Relaxed structures: Pmc21 AlGaN2(100) [wurtzite (11-20)] on Pnma NaMgF3(010)

1 cell of AlGaN2(100) on 1 of NaMgF3(010), with [001] along [001]; the film is strained by +3.6% and +0.1% in the plane and −0.8% along its normal. The learned potential PET-MAD placed the film on the substrate, for up to three pairs of terminations. DFT then relaxed up to 6 Å on each side of the interface, with the rest of the substrate held and the rest of the film rigid, and the same atoms of each slab alone.

The interface (12 Al, 30 F, 12 Ga, 10 Mg, 24 N and 10 Na atoms), relaxed in r2SCAN+rVV10:
98
Lattice="5.2688 0 0 0 5.4421 0 0 0 50.4" pbc="T T F"
F 3.044 2.548 7.174
F 4.857 5.267 7.176
Na 5.2 3.05 7.347
Na 2.703 0.33 7.35
F 1.023 1.641 8.719
F 1.608 4.364 8.72
Mg 0.01 0.006 9.074
Mg 2.622 2.728 9.073
F 3.666 1.087 9.452
F 4.236 3.808 9.455
F 0.498 0.169 10.984
Na 5.188 2.422 11.002
F 2.134 2.887 10.984
Na 2.712 5.144 11
F 3.683 1.101 12.507
F 4.22 3.822 12.507
Mg 0 0 12.888
Mg 2.634 2.721 12.888
F 1.048 1.62 13.269
F 1.586 4.341 13.269
Na 2.56 0.296 14.776
F 3.143 2.548 14.776
Na 0.074 3.017 14.776
F 4.76 5.269 14.776
F 1.048 1.62 16.283
F 1.586 4.341 16.283
Mg 0 0 16.664
Mg 2.634 2.721 16.664
F 3.683 1.101 17.045
F 4.22 3.822 17.045
F 0.509 0.173 18.552
Na 5.195 2.425 18.552
F 2.125 2.894 18.552
Na 2.708 5.146 18.552
F 3.68 1.106 20.058
F 4.221 3.828 20.074
Mg 5.257 0.009 20.451
Mg 2.647 2.728 20.469
F 1.058 1.617 20.816
F 1.571 4.339 20.811
Na 2.519 0.346 22.273
Na 0.13 3.046 22.305
F 3.21 2.509 22.381
F 4.684 5.295 22.363
F 1.096 1.61 23.72
F 1.635 4.343 23.654
Mg 0.051 0.057 24.189
Mg 2.632 2.763 24.306
F 4.692 3.392 24.47
F 3.182 0.76 24.888
N 2.9 3.594 26.224
N 0.372 5.313 26.187
Al 4.753 3.678 26.295
Al 2.234 5.304 26.264
N 2.87 0.809 27.747
Ga 4.87 0.832 27.688
N 0.209 2.676 27.7
Ga 2.208 2.651 27.726
N 2.921 3.592 29.296
Al 4.85 3.559 29.291
N 0.289 5.324 29.275
Al 2.224 5.358 29.296
N 2.852 0.797 30.848
Ga 4.851 0.82 30.837
Ga 2.218 2.647 30.846
N 0.218 2.673 30.837
N 2.926 3.588 32.399
Al 4.856 3.556 32.4
N 0.29 5.324 32.4
Al 2.219 5.355 32.399
N 2.846 0.798 33.958
Ga 4.849 0.821 33.959
Ga 2.213 2.648 33.958
N 0.212 2.671 33.958
N 2.926 3.588 35.517
Al 4.856 3.556 35.517
N 0.29 5.324 35.517
Al 2.219 5.355 35.517
N 2.846 0.798 37.076
Ga 4.849 0.821 37.076
Ga 2.213 2.648 37.076
N 0.212 2.671 37.076
N 2.92 3.593 38.631
Al 4.851 3.556 38.63
N 0.285 5.318 38.632
Al 2.216 5.355 38.629
N 2.845 0.784 40.189
Ga 4.848 0.827 40.167
Ga 2.214 2.641 40.167
N 0.21 2.684 40.189
N 2.934 3.588 41.762
Al 4.863 3.576 41.783
N 0.296 5.323 41.762
Al 2.225 5.333 41.784
Ga 4.725 1.004 43.084
Ga 2.092 2.462 43.082
N 2.905 0.808 43.251
N 0.272 2.659 43.252

The strained slab of Pmc21 AlGaN2(100) [wurtzite (11-20)] alone (12 Al, 12 Ga and 24 N atoms), relaxed in r2SCAN+rVV10:
48
Lattice="5.2688 0 0 0 5.4421 0 0 0 30.24" pbc="T T F"
N 2.974 3.61 6.581
N 0.34 5.31 6.582
Al 4.748 3.746 6.783
Al 2.114 5.175 6.783
N 2.864 0.804 8.114
Ga 4.866 0.839 8.064
Ga 2.232 2.639 8.064
N 0.23 2.674 8.114
N 2.925 3.589 9.676
Al 4.86 3.563 9.697
N 0.29 5.332 9.676
Al 2.225 5.358 9.697
N 2.857 0.801 11.24
Ga 4.856 0.825 11.233
N 0.223 2.677 11.241
Ga 2.223 2.653 11.233
N 2.929 3.593 12.795
Al 4.859 3.561 12.795
N 0.293 5.329 12.795
Al 2.223 5.36 12.795
N 2.85 0.803 14.353
Ga 4.852 0.826 14.354
N 0.215 2.676 14.354
Ga 2.217 2.653 14.353
N 2.929 3.593 15.912
Al 4.859 3.561 15.913
N 0.293 5.329 15.913
Al 2.223 5.36 15.912
N 2.85 0.803 17.471
Ga 4.852 0.826 17.472
N 0.215 2.676 17.472
Ga 2.217 2.653 17.471
N 2.923 3.598 19.027
Al 4.854 3.56 19.025
N 0.288 5.323 19.027
Al 2.219 5.36 19.025
N 2.848 0.789 20.585
Ga 4.851 0.832 20.563
Ga 2.218 2.646 20.562
N 0.213 2.689 20.584
N 2.937 3.593 22.158
Al 4.866 3.581 22.179
N 0.299 5.328 22.158
Al 2.228 5.338 22.179
Ga 4.728 1.009 23.479
Ga 2.095 2.467 23.478
N 2.908 0.813 23.646
N 0.275 2.663 23.647

The interface (12 Al, 30 F, 12 Ga, 10 Mg, 24 N and 10 Na atoms), relaxed in r2SCAN+rVV10:
98
Lattice="5.2688 0 0 0 5.4421 0 0 0 50.4" pbc="T T F"
F 3.749 1.197 7.067
F 4.151 3.922 7.056
Mg 5.191 0.027 7.523
Mg 2.713 2.751 7.524
F 1.153 1.542 7.756
F 1.48 4.262 7.755
Na 2.526 0.273 9.317
Na 0.113 2.989 9.316
F 3.151 2.574 9.4
F 4.751 5.287 9.4
F 1.056 1.612 10.881
F 1.578 4.332 10.881
Mg 2.636 2.719 11.296
Mg 5.268 5.439 11.296
F 3.689 1.108 11.682
F 4.214 3.83 11.687
F 0.509 0.173 13.191
Na 5.195 2.425 13.191
F 2.125 2.894 13.191
Na 2.708 5.146 13.191
F 3.683 1.101 14.698
F 4.22 3.822 14.698
Mg 0 0 15.079
Mg 2.634 2.721 15.079
F 1.048 1.62 15.46
F 1.586 4.341 15.46
Na 2.56 0.296 16.967
F 3.143 2.548 16.967
Na 0.074 3.017 16.967
F 4.76 5.269 16.967
F 1.048 1.62 18.475
F 1.586 4.341 18.475
Mg 0 0 18.855
Mg 2.634 2.721 18.855
F 3.683 1.101 19.236
F 4.22 3.822 19.236
F 0.408 0.128 20.763
Na 5.223 2.461 20.783
F 2.219 2.886 20.761
Na 2.677 5.215 20.799
F 3.689 1.108 22.501
F 4.266 3.78 22.492
Mg 2.599 2.767 22.694
Mg 0.026 5.418 22.698
F 1.034 1.661 22.814
F 1.669 4.431 22.876
Na 5.026 2.468 24.413
Na 2.374 0.385 24.462
F 0.034 0.19 24.71
F 2.812 2.568 24.707
N 0.503 3.272 26.333
N 3.127 4.929 26.347
Al 2.326 3.3 26.416
Al 4.949 4.9 26.418
N 0.398 0.456 27.834
Ga 2.401 0.457 27.831
N 3.035 2.301 27.835
Ga 5.038 2.3 27.822
N 0.469 3.236 29.409
Al 2.403 3.197 29.41
N 3.103 4.963 29.415
Al 5.036 5.003 29.411
N 0.398 0.442 30.964
Ga 2.397 0.464 30.964
N 3.033 2.316 30.964
Ga 5.033 2.294 30.961
N 0.473 3.232 32.521
Al 2.403 3.2 32.522
N 3.106 4.968 32.522
Al 5.035 5 32.521
N 0.394 0.442 34.08
Ga 2.396 0.466 34.081
N 3.028 2.316 34.081
Ga 5.029 2.292 34.08
N 0.473 3.232 35.639
Al 2.403 3.2 35.639
N 3.106 4.968 35.639
Al 5.035 5 35.639
N 0.394 0.442 37.198
Ga 2.396 0.466 37.198
N 3.028 2.316 37.198
Ga 5.029 2.292 37.198
N 0.467 3.237 38.754
Al 2.398 3.2 38.752
N 3.101 4.963 38.754
Al 5.032 4.999 38.752
N 0.392 0.428 40.311
Ga 2.396 0.472 40.289
N 3.026 2.328 40.311
Ga 5.03 2.285 40.289
N 0.481 3.232 41.884
Al 2.41 3.22 41.905
N 3.112 4.967 41.885
Al 5.041 4.977 41.906
Ga 2.272 0.649 43.206
Ga 4.908 2.106 43.204
N 0.452 0.452 43.373
N 3.087 2.303 43.374

The interface (12 Al, 30 F, 12 Ga, 10 Mg, 24 N and 10 Na atoms), relaxed in r2SCAN+rVV10:
98
Lattice="5.2688 0 0 0 5.4421 0 0 0 50.4" pbc="T T F"
F 3.044 2.548 7.133
F 4.857 5.267 7.135
Na 2.703 0.33 7.309
Na 5.2 3.05 7.305
F 1.023 1.641 8.678
F 1.608 4.364 8.679
Mg 0.01 0.006 9.033
Mg 2.622 2.728 9.032
F 3.666 1.087 9.411
F 4.236 3.808 9.413
F 0.498 0.169 10.943
F 2.134 2.887 10.943
Na 5.188 2.422 10.961
Na 2.712 5.144 10.959
F 3.683 1.101 12.466
F 4.22 3.822 12.466
Mg 0 0 12.847
Mg 2.634 2.721 12.847
F 1.048 1.62 13.227
F 1.586 4.341 13.227
Na 2.56 0.296 14.735
F 3.143 2.548 14.735
Na 0.074 3.017 14.735
F 4.76 5.269 14.735
F 1.048 1.62 16.242
F 1.586 4.341 16.242
Mg 0 0 16.623
Mg 2.634 2.721 16.623
F 3.683 1.101 17.004
F 4.22 3.822 17.004
F 0.509 0.173 18.511
Na 5.195 2.425 18.511
F 2.125 2.894 18.511
Na 2.708 5.146 18.511
F 3.682 1.106 20.005
F 4.223 3.824 20.046
Mg 5.261 0.01 20.408
Mg 2.642 2.721 20.42
F 1.056 1.618 20.779
F 1.575 4.337 20.787
Na 2.522 0.318 22.277
F 3.154 2.502 22.327
Na 0.121 3.033 22.275
F 4.728 5.344 22.311
F 1.637 4.364 23.734
F 1.061 1.638 23.832
Mg 5.25 0.062 24.188
Mg 2.66 2.75 24.252
F 4.563 3.535 24.31
F 3.349 0.807 24.738
N 0.349 5.316 26.23
N 2.897 3.474 26.26
Ga 4.787 3.609 26.335
Ga 2.243 5.238 26.269
N 2.99 0.821 27.728
Al 4.918 0.784 27.699
N 0.337 2.535 27.709
Al 2.262 2.57 27.731
N 2.894 3.453 29.305
Ga 4.892 3.487 29.3
N 0.262 5.34 29.288
Ga 2.265 5.308 29.29
N 2.97 0.81 30.847
Al 4.9 0.772 30.843
N 0.336 2.537 30.843
Al 2.267 2.573 30.851
N 2.896 3.458 32.403
Ga 4.898 3.482 32.404
N 0.261 5.332 32.404
Ga 2.263 5.308 32.403
N 2.975 0.806 33.962
Al 4.905 0.774 33.962
N 0.339 2.542 33.963
Al 2.269 2.574 33.962
N 2.896 3.458 35.521
Ga 4.898 3.482 35.522
N 0.261 5.332 35.521
Ga 2.263 5.308 35.521
N 2.975 0.806 37.08
Al 4.905 0.774 37.08
N 0.339 2.542 37.08
Al 2.269 2.574 37.08
N 2.903 3.455 38.634
Ga 4.902 3.483 38.637
N 0.27 5.333 38.634
Ga 2.269 5.306 38.636
N 2.971 0.8 40.195
Al 4.905 0.776 40.172
N 0.335 2.545 40.194
Al 2.27 2.57 40.173
N 2.913 3.463 41.758
Ga 4.913 3.495 41.805
N 0.277 5.325 41.758
Ga 2.276 5.294 41.806
Al 4.796 0.957 43.08
Al 2.163 2.387 43.078
N 3.025 0.825 43.281
N 0.391 2.519 43.281

The strained slab of Pmc21 AlGaN2(100) [wurtzite (11-20)] alone (12 Al, 12 Ga and 24 N atoms), relaxed in r2SCAN+rVV10:
48
Lattice="5.2688 0 0 0 5.4421 0 0 0 30.24" pbc="T T F"
N 2.963 3.478 6.592
N 0.329 5.312 6.592
Ga 4.786 3.657 6.751
Ga 2.152 5.133 6.751
N 2.994 0.812 8.079
Al 4.92 0.79 8.055
N 0.36 2.535 8.079
Al 2.286 2.558 8.055
N 2.903 3.446 9.658
Ga 4.905 3.487 9.668
N 0.268 5.343 9.659
Ga 2.271 5.303 9.668
N 2.979 0.811 11.213
Al 4.909 0.774 11.21
N 0.344 2.537 11.213
Al 2.275 2.574 11.21
N 2.902 3.458 12.768
Ga 4.905 3.482 12.769
N 0.268 5.332 12.769
Ga 2.269 5.309 12.768
N 2.982 0.806 14.327
Al 4.911 0.774 14.328
N 0.346 2.542 14.328
Al 2.275 2.574 14.327
N 2.902 3.458 15.886
Ga 4.905 3.482 15.887
N 0.268 5.332 15.887
Ga 2.269 5.309 15.886
N 2.982 0.806 17.445
Al 4.911 0.774 17.445
N 0.346 2.542 17.445
Al 2.275 2.574 17.445
N 2.909 3.456 19
Ga 4.909 3.484 19.002
N 0.277 5.333 18.999
Ga 2.276 5.307 19.002
Al 4.912 0.776 20.538
Al 2.277 2.57 20.538
N 2.978 0.801 20.561
N 0.342 2.546 20.56
N 2.919 3.464 22.123
N 0.283 5.325 22.123
Ga 4.92 3.495 22.17
Ga 2.283 5.294 22.172
Al 4.803 0.957 23.446
Al 2.169 2.388 23.443
N 3.032 0.825 23.646
N 0.398 2.519 23.646
